Relaxed surfaces of KTmHgS3 (Cmcm)

Miller indices refer to the conventional cell with roughly a = 4.0 Å, b = 14.0 Å, c = 10.4 Å. A slab's termination, or an adsorbate's site, needn't be the most stable one. Unless it was free, the lattice is the bulk crystal's, which may come from another functional.

A (010) slab (4 Hg, 4 K, 12 S and 4 Tm atoms), relaxed in r2SCAN+rVV10 with the first 6 atoms held:
24
Lattice="4.0232 0 0 0 10.5047 0 0 0 29.2634" pbc="T T F"
S 0 5.636 12.91
S 0 10.121 12.91
K 0 2.626 14.407
K 2.012 7.879 14.856
S 2.012 0.384 16.353
S 2.012 4.869 16.353
K 0 7.879 8.11
S 0 0.275 9.257
S 0 4.978 9.257
Hg 0 2.626 9.594
S 2.012 7.879 10.291
Tm 2.012 0.076 11.124
Tm 2.012 5.176 11.124
S 2.012 2.626 11.745
Hg 0 7.879 12.009
Hg 2.012 2.626 17.254
S 0 7.879 17.518
Tm 0 5.328 18.14
Tm 0 10.429 18.14
S 0 2.626 18.973
Hg 2.012 7.879 19.669
S 2.012 5.527 20.006
S 2.012 10.23 20.006
K 2.012 2.626 21.154

A (130) slab (8 Hg, 8 K, 24 S and 8 Tm atoms), relaxed in r2SCAN+rVV10:
48
Lattice="9.3 0 0 0 10.5047 0 0 0 26.6928" pbc="T T F"
Hg 6.436 2.626 7.993
S 6.646 0.307 8.152
K 0.489 2.626 8.152
S 3.592 2.626 8.227
S 6.646 4.945 8.152
K 7.853 7.879 8.87
Tm 4.191 0.004 9.039
Tm 4.191 5.248 9.039
S 1.485 5.548 9.108
S 4.678 7.879 9.063
S 1.485 10.21 9.108
Hg 2.026 7.879 9.342
Hg 3.346 2.626 10.768
S 0.816 2.626 11.329
K 6.937 2.626 11.384
S 4.188 0.432 11.607
S 4.188 4.821 11.607
Tm 1.458 5.269 11.842
Tm 1.458 10.488 11.842
S 8.077 5.6 12.154
S 2.071 7.879 12.234
S 8.077 10.158 12.154
K 5.267 7.879 12.289
Hg 8.756 7.879 12.631
Hg 0.87 2.626 14.062
K 4.359 2.626 14.404
S 1.549 0.347 14.538
S 7.555 2.626 14.459
S 1.549 4.905 14.538
Tm 8.168 0.016 14.851
Tm 8.168 5.236 14.851
S 5.437 5.684 15.085
S 5.437 10.073 15.085
K 2.688 7.879 15.309
S 8.81 7.879 15.364
Hg 6.279 7.879 15.925
Hg 7.6 2.626 17.351
S 8.141 0.295 17.585
S 4.948 2.626 17.63
S 8.141 4.957 17.585
Tm 5.435 5.257 17.654
Tm 5.435 10.5 17.654
K 1.773 2.626 17.823
S 2.98 5.56 18.541
S 6.034 7.879 18.466
K 9.137 7.879 18.541
S 2.98 10.197 18.541
Hg 3.189 7.879 18.7

A (132) slab (8 Hg, 8 K, 24 S and 8 Tm atoms), relaxed in r2SCAN+rVV10:
48
Lattice="9.3 0 0 -4.0788 12.1586 0 0 0 27.7892" pbc="T T F"
S 5.652 0.966 8.472
Hg 6.538 3.108 8.81
S -0.429 8.226 8.941
S -1.63 5.119 9.056
K 1.418 5.741 9.155
S 4.061 6.984 10.08
Tm 6.595 7.323 10.089
Tm 4.119 1.413 10.434
S 1.523 1.505 10.387
Hg -0.329 10.043 10.355
K 3.139 10.153 10.517
S -3.113 10.044 10.757
S 4.774 3.511 11.676
Hg 2.07 3.321 11.923
K 7.975 3.752 11.967
S 0.126 11.607 12.121
Tm 4.041 6.053 12.502
S 6.769 6.56 12.596
Tm -2.643 11.977 12.573
S 1.383 5.499 12.697
S 8.095 0.099 13.02
Hg 5.859 8.849 12.985
K 0.17 8.506 13.45
S 3.348 8.563 13.516
S 2.199 1.882 14.273
K 5.377 1.939 14.339
Hg -0.312 1.596 14.804
S -2.548 10.346 14.77
S 4.164 4.946 15.092
S -1.222 3.885 15.193
Tm 4.112 10.626 15.216
Tm 1.506 4.392 15.287
S 1.342 10.997 15.669
K 6.872 6.692 15.822
Hg 3.477 7.124 15.866
S 0.773 6.933 16.113
S 8.66 0.401 17.032
K 2.408 0.291 17.273
Hg 5.876 0.402 17.435
S 4.024 8.94 17.403
Tm 1.428 9.032 17.355
Tm 8.252 3.121 17.701
S 1.486 3.46 17.71
K 4.129 4.704 18.634
S 7.177 5.326 18.734
S 5.976 2.219 18.849
Hg -0.991 7.336 18.979
S -0.105 9.478 19.318

A (110) slab (6 Hg, 6 K, 18 S and 6 Tm atoms), relaxed in r2SCAN+rVV10:
36
Lattice="7.3565 0 0 0 10.5047 0 0 0 26.701" pbc="T T F"
Hg 0.929 2.626 7.715
S 1.007 0.301 7.888
S 1.007 4.952 7.888
K 2.3 7.879 8.101
S 5.604 2.626 9.21
S 6.866 7.879 9.452
Tm 6.463 0.043 9.672
Tm 6.463 5.209 9.672
K 2.706 2.626 10.518
S 4.026 5.57 10.876
S 4.026 10.187 10.876
Hg 4.743 7.879 11.011
Hg 6.469 2.626 11.597
S 0.175 0.411 12.027
S 0.175 4.841 12.027
K 1.456 7.879 12.22
S 4.394 2.626 13.195
Tm 5.156 0 13.351
Tm 5.156 5.252 13.351
S 5.919 7.879 13.506
K 1.5 2.626 14.481
S 2.782 5.663 14.674
S 2.782 10.094 14.674
Hg 3.843 7.879 15.104
Hg 5.57 2.626 15.69
S 6.287 0.318 15.825
S 6.287 4.935 15.825
K 0.25 7.879 16.183
Tm 3.85 5.296 17.029
Tm 3.85 10.462 17.029
S 3.446 2.626 17.249
S 4.709 7.879 17.491
K 0.656 2.626 18.6
S 1.949 5.553 18.813
S 1.949 10.204 18.813
Hg 2.027 7.879 18.986

A (001) slab (8 Hg, 8 K, 24 S and 8 Tm atoms), relaxed in r2SCAN+rVV10 with the first 30 atoms held:
48
Lattice="4.0232 0 0 0 14.1523 0 0 0 36.5695" pbc="T T F"
Hg 2.012 0.857 13.032
K 0 3.763 13.032
S 2.012 6.217 13.032
Hg 0 7.933 13.032
K 2.012 10.839 13.032
S 0 13.294 13.032
S 2.012 1.816 15.275
S 0 8.893 15.275
Tm 0 0 15.659
Tm 2.012 7.076 15.659
S 0 5.26 16.042
S 2.012 12.336 16.042
S 0 0.859 18.285
K 2.012 3.314 18.285
Hg 0 6.22 18.285
S 2.012 7.935 18.285
K 0 10.39 18.285
Hg 2.012 13.296 18.285
S 0 5.26 20.527
S 2.012 12.336 20.527
Tm 0 0 20.911
Tm 2.012 7.076 20.911
S 2.012 1.816 21.295
S 0 8.893 21.295
Hg 2.012 0.857 23.537
K 0 3.763 23.537
S 2.012 6.217 23.537
Hg 0 7.933 23.537
K 2.012 10.839 23.537
S 0 13.294 23.537
S 2.012 8.279 7.646
Hg 0 6.905 7.921
K 0 10.742 8.341
S 2.012 12.745 9.602
S 0 5.401 9.871
Tm 2.012 7.085 10.428
Tm 0 0.012 10.522
S 2.012 1.91 10.841
S 0 8.959 10.842
S 2.012 1.883 25.728
S 0 8.987 25.729
Tm 2.012 7.088 26.047
Tm 0 0.009 26.142
S 2.012 12.477 26.698
S 0 5.669 26.968
K 2.012 3.666 28.229
Hg 2.012 13.981 28.648
S 0 1.202 28.923

A (010) slab (6 Hg, 6 K, 18 S and 6 Tm atoms), relaxed in r2SCAN+rVV10 with the first 14 atoms held:
36
Lattice="4.0232 0 0 0 10.5047 0 0 0 36.3396" pbc="T T F"
K 0 2.626 14.407
K 2.012 7.879 14.856
S 2.012 0.384 16.353
S 2.012 4.869 16.353
Hg 2.012 2.626 17.313
S 0 7.879 17.311
Tm 0 0 18.17
Tm 0 5.252 18.17
S 0 2.626 19.029
Hg 2.012 7.879 19.026
S 2.012 5.636 19.986
S 2.012 10.121 19.986
K 2.012 2.626 21.483
K 0 7.879 21.932
K 0 7.879 8.185
S 0 0.272 9.309
S 0 4.98 9.309
Hg 0 2.626 9.631
S 2.012 7.879 10.375
Tm 2.012 0.074 11.178
Tm 2.012 5.178 11.178
S 2.012 2.626 11.781
Hg 0 7.879 12.101
S 0 5.613 12.973
S 0 10.145 12.973
S 0 0.36 23.367
S 0 4.892 23.367
Hg 0 2.626 24.239
S 2.012 7.879 24.558
Tm 2.012 5.326 25.162
Tm 2.012 10.431 25.162
S 2.012 2.626 25.964
Hg 0 7.879 26.708
S 0 5.525 27.031
S 0 10.232 27.031
K 0 2.626 28.155
